Relaxed crystal structures

La3NbS5 (P4/mmm), relaxed in r2SCAN+rVV10:
{"group": "P4/mmm", "cell": {"a": 4.575, "c": 10.5}, "sites": [["La", "1a", 0, 0, 0], ["La", "2h", 0.5, 0.5, 0.306], ["Nb", "1b", 0, 0, 0.5], ["S", "1c", 0.5, 0.5, 0], ["S", "2e", 0, 0.5, 0.5], ["S", "2g", 0, 0, 0.2567]]}

La3NbS5 (Amm2), relaxed in r2SCAN+rVV10:
{"group": "Amm2", "cell": {"a": 20.479, "b": 17.234, "c": 5.814}, "sites": [["Nb", "2a", 0, 0, 0.917], ["Nb", "4d", 0, 0.1989, 0.9239], ["Nb", "4d", 0, 0.3991, 0.9212], ["S", "4c", 0.0738, 0, 0.2535], ["S", "8f", 0.0754, 0.2024, 0.257], ["S", "8f", 0.0769, 0.4, 0.2566], ["La", "4c", 0.1908, 0, -0.0188], ["La", "8f", 0.1948, 0.3339, 0.0029], ["S", "4c", 0.2207, 0, 0.4895], ["S", "8f", 0.2208, 0.3334, 0.501], ["La", "4c", 0.3607, 0, 0.4964], ["La", "8f", 0.3606, 0.3335, 0.4981], ["S", "4c", 0.3489, 0, -0.0039], ["S", "8f", 0.3489, 0.3333, -0.0018], ["La", "2b", 0.5, 0, -0.0033], ["La", "4e", 0.5, 0.3334, -0.0023], ["S", "2b", 0.5, 0, 0.4968], ["S", "4e", 0.5, 0.3334, 0.4977]]}

La3NbS5 (P63/m), relaxed in r2SCAN+rVV10:
{"group": "P6_3/m", "cell": {"a": 19.754, "c": 4.086}, "sites": [["Nb", "6h", 0.0725, -0.0183, 0.75], ["La", "6h", 0.2641, 0.0517, 0.75], ["La", "6h", 0.4821, 0.0965, 0.75], ["La", "6h", 0.4368, 0.2838, 0.75], ["S", "6h", 0.1423, -0.025, 0.25], ["S", "6h", 0.3528, 0.022, 0.25], ["S", "6h", 0.3168, 0.1877, 0.25], ["S", "6h", 0.5841, 0.0856, 0.25], ["S", "6h", 0.5001, 0.2168, 0.25]]}

La3NbS5 (P21/m), relaxed in r2SCAN+rVV10:
{"group": "P2_1/m", "cell": {"a": 7.477, "b": 4.167, "c": 55.989, "beta": 88.83}, "sites": [["La", "2e", 0.734, 0.75, 0.0127], ["S", "2e", 0.1277, 0.75, 0.0189], ["S", "2e", 0.506, 0.25, 0.0313], ["La", "2e", 0.1387, 0.25, 0.0579], ["S", "2e", 0.8458, 0.75, 0.0625], ["S", "2e", 0.3432, 0.75, 0.0797], ["La", "2e", 0.6347, 0.25, 0.0844], ["S", "2e", -0.0061, 0.25, 0.1109], ["S", "2e", 0.6117, 0.75, 0.1233], ["La", "2e", 0.216, 0.75, 0.1295], ["La", "2e", 0.7404, 0.25, 0.155], ["S", "2e", 0.3447, 0.25, 0.1611], ["S", "2e", 0.9625, 0.75, 0.1735], ["La", "2e", 0.3213, 0.75, 0.2001], ["S", "2e", 0.613, 0.25, 0.2048], ["S", "2e", 0.1095, 0.25, 0.2218], ["La", "2e", 0.8167, 0.75, 0.2269], ["S", "2e", 0.4501, 0.75, 0.2529], ["S", "2e", 0.8277, 0.25, 0.2657], ["La", "2e", 0.2229, 0.25, 0.2715], ["La", "2e", 0.6884, 0.75, 0.2978], ["S", "2e", 0.0824, 0.75, 0.3031], ["S", "2e", 0.4606, 0.25, 0.3153], ["La", "2e", 0.0995, 0.25, 0.3416], ["S", "2e", 0.8027, 0.75, 0.3478], ["S", "2e", 0.3112, 0.75, 0.3632], ["La", "2e", 0.5995, 0.25, 0.373], ["S", "2e", -0.0308, 0.25, 0.393], ["S", "2e", 0.5429, 0.75, 0.4103], ["La", "2e", 0.1698, 0.75, 0.4099], ["S", "2e", 0.256, 0.25, 0.4498], ["S", "2e", 0.7609, 0.25, 0.4504], ["Nb", "2e", 0.2566, 0.75, 0.4791], ["Nb", "2e", 0.5035, 0.25, 0.4797], ["Nb", "2e", 0.7511, 0.75, 0.4778], ["Nb", "2e", 0.0032, 0.25, 0.4801]]}

La3NbS5 (C2/m), relaxed in r2SCAN+rVV10:
{"group": "C2/m", "cell": {"a": 5.86, "b": 17.33, "c": 20.422, "beta": 92.2}, "sites": [["Nb", "2a", 0, 0, 0], ["Nb", "4g", 0, 0.1767, 0], ["Nb", "4g", 0, 0.4118, 0], ["S", "4i", 0.6871, 0, 0.08], ["S", "8j", 0.6678, 0.2049, 0.0671], ["S", "8j", 0.6807, 0.4066, 0.0816], ["La", "4i", 0.9755, 0, 0.1931], ["La", "8j", 0.9559, 0.3342, 0.1864], ["S", "4i", 0.4694, 0, 0.2223], ["S", "8j", 0.4584, 0.3314, 0.2187], ["La", "4i", 0.4834, 0, 0.3603], ["La", "8j", 0.4808, 0.3332, 0.3588], ["S", "4i", 0.9819, 0, 0.3496], ["S", "8j", 0.9794, 0.3333, 0.3489], ["La", "2c", 0, 0, 0.5], ["La", "4h", 0, 0.3333, 0.5], ["S", "2d", 0.5, 0, 0.5], ["S", "4h", 0.5, 0.3332, 0.5]]}

La3NbS5 (R-3), relaxed in r2SCAN+rVV10:
{"group": "R-3", "cell": {"a": 22.1, "c": 9.889}, "sites": [["Nb", "18f", 0.0563, 0.087, 0.1232], ["S", "18f", 0.1423, -0.0314, 0.0034], ["S", "18f", 0.1053, 0.0384, 0.2958], ["S", "18f", 0.1475, 0.2304, 0.3271], ["S", "18f", 0.3256, -0.0605, 0.0104], ["S", "18f", 0.3605, 0.1313, -0.0133], ["La", "18f", 0.154, -0.0277, 0.4944], ["La", "18f", 0.3293, -0.0708, 0.5127], ["La", "18f", 0.3606, 0.132, 0.4973]]}

La3NbS5 (P63/mcm), relaxed in r2SCAN+rVV10:
{"group": "P6_3/mcm", "cell": {"a": 8.13, "c": 6.982}, "sites": [["La", "6g", 0.4017, 0, 0.25], ["Nb", "2b", 0, 0, 0], ["S", "4d", "1/3", "2/3", 0], ["S", "6g", 0.7627, 0, 0.25]]}

La3NbS5 (Pnma), relaxed in r2SCAN+rVV10:
{"group": "Pnma", "cell": {"a": 6.871, "b": 14.076, "c": 8.196}, "sites": [["La", "4c", 0.2246, 0.25, 0.1515], ["La", "8d", 0.2338, 0.5527, 0.0546], ["Nb", "4c", 0.4546, 0.25, 0.7655], ["S", "4c", 0.23, 0.25, 0.5135], ["S", "8d", 0.009, 0.5846, 0.7296], ["S", "8d", 0.1886, 0.1307, 0.8702]]}

La3NbS5 (Cm), relaxed in r2SCAN+rVV10:
{"group": "Cm", "cell": {"a": 5.814, "b": 17.234, "c": 20.683, "beta": 98.14}, "sites": [["Nb", "2a", 0.92, 0, 0], ["Nb", "4b", 0.9201, 0.1989, -0.0013], ["Nb", "4b", 0.9216, 0.3993, -0.0004], ["S", "2a", 0.2925, 0, 0.074], ["S", "4b", 0.2923, 0.2027, 0.0741], ["S", "4b", 0.2953, 0.3997, 0.0764], ["S", "2a", 0.2173, 0, 0.9259], ["S", "4b", 0.2173, 0.2007, 0.9236], ["S", "4b", 0.2173, 0.4026, 0.9225], ["La", "2a", 0.0766, 0, 0.1903], ["La", "4b", 0.0995, 0.334, 0.1939], ["S", "2a", 0.6002, 0, 0.2204], ["S", "4b", 0.6112, 0.3332, 0.22], ["La", "2a", 0.677, 0, 0.3602], ["La", "4b", 0.679, 0.3335, 0.3599], ["S", "2a", 0.1708, 0, 0.3485], ["S", "4b", 0.1732, 0.3333, 0.3481], ["La", "2a", 0.2485, 0, 0.4996], ["La", "4b", 0.2484, 0.3334, 0.4993], ["S", "2a", 0.7486, 0, 0.4997], ["S", "4b", 0.7483, 0.3334, 0.4992], ["La", "2a", 0.8203, 0, 0.6392], ["La", "4b", 0.8177, 0.3334, 0.6386], ["S", "2a", 0.3264, 0, 0.6508], ["S", "4b", 0.3236, 0.3333, 0.6504], ["La", "2a", 0.4157, 0, 0.8066], ["La", "4b", 0.3938, 0.3323, 0.8057], ["S", "2a", 0.8967, 0, 0.7793], ["S", "4b", 0.8852, 0.334, 0.7783]]}

La3ZrS5 (Amm2), no spin, relaxed in r2SCAN+rVV10:
{"group": "Amm2", "cell": {"a": 20.521, "b": 17.506, "c": 5.928}, "sites": [["Zr", "2a", 0, 0, 0.917], ["Zr", "4d", 0, 0.198, 0.9211], ["Zr", "4d", 0, 0.3993, 0.9203], ["S", "4c", 0.077, 0, 0.2532], ["S", "8f", 0.0792, 0.2038, 0.2503], ["S", "8f", 0.0815, 0.4019, 0.2549], ["La", "4c", 0.1872, 0, -0.0148], ["La", "8f", 0.1871, 0.332, 0.0179], ["S", "4c", 0.2218, 0, 0.4987], ["S", "8f", 0.2222, 0.3341, 0.5119], ["La", "4c", 0.3594, 0, 0.5063], ["La", "8f", 0.3598, 0.3333, 0.5088], ["S", "4c", 0.3514, 0, 0.006], ["S", "8f", 0.3507, 0.3333, 0.009], ["La", "2b", 0.5, 0, 0.0071], ["La", "4e", 0.5, 0.3332, 0.0086], ["S", "2b", 0.5, 0, 0.5074], ["S", "4e", 0.5, 0.3334, 0.5085]]}

La3ZrS5 (C2/m), no spin, relaxed in r2SCAN+rVV10:
{"group": "C2/m", "cell": {"a": 5.937, "b": 17.564, "c": 20.424, "beta": 92.78}, "sites": [["Zr", "2a", 0, 0, 0], ["Zr", "4g", 0, 0.1919, 0], ["Zr", "4g", 0, 0.4003, 0], ["S", "4i", 0.6764, 0, 0.0771], ["S", "8j", 0.678, 0.2035, 0.0766], ["S", "8j", 0.6796, 0.4025, 0.0826], ["La", "4i", 0.9711, 0, 0.191], ["La", "8j", 0.9404, 0.3332, 0.1915], ["S", "4i", 0.4643, 0, 0.2215], ["S", "8j", 0.4487, 0.3334, 0.2208], ["La", "4i", 0.4795, 0, 0.3598], ["La", "8j", 0.4756, 0.3334, 0.3597], ["S", "4i", 0.9779, 0, 0.3498], ["S", "8j", 0.9738, 0.3333, 0.3494], ["La", "2c", 0, 0, 0.5], ["La", "4h", 0, 0.3333, 0.5], ["S", "2d", 0.5, 0, 0.5], ["S", "4h", 0.5, 0.3333, 0.5]]}
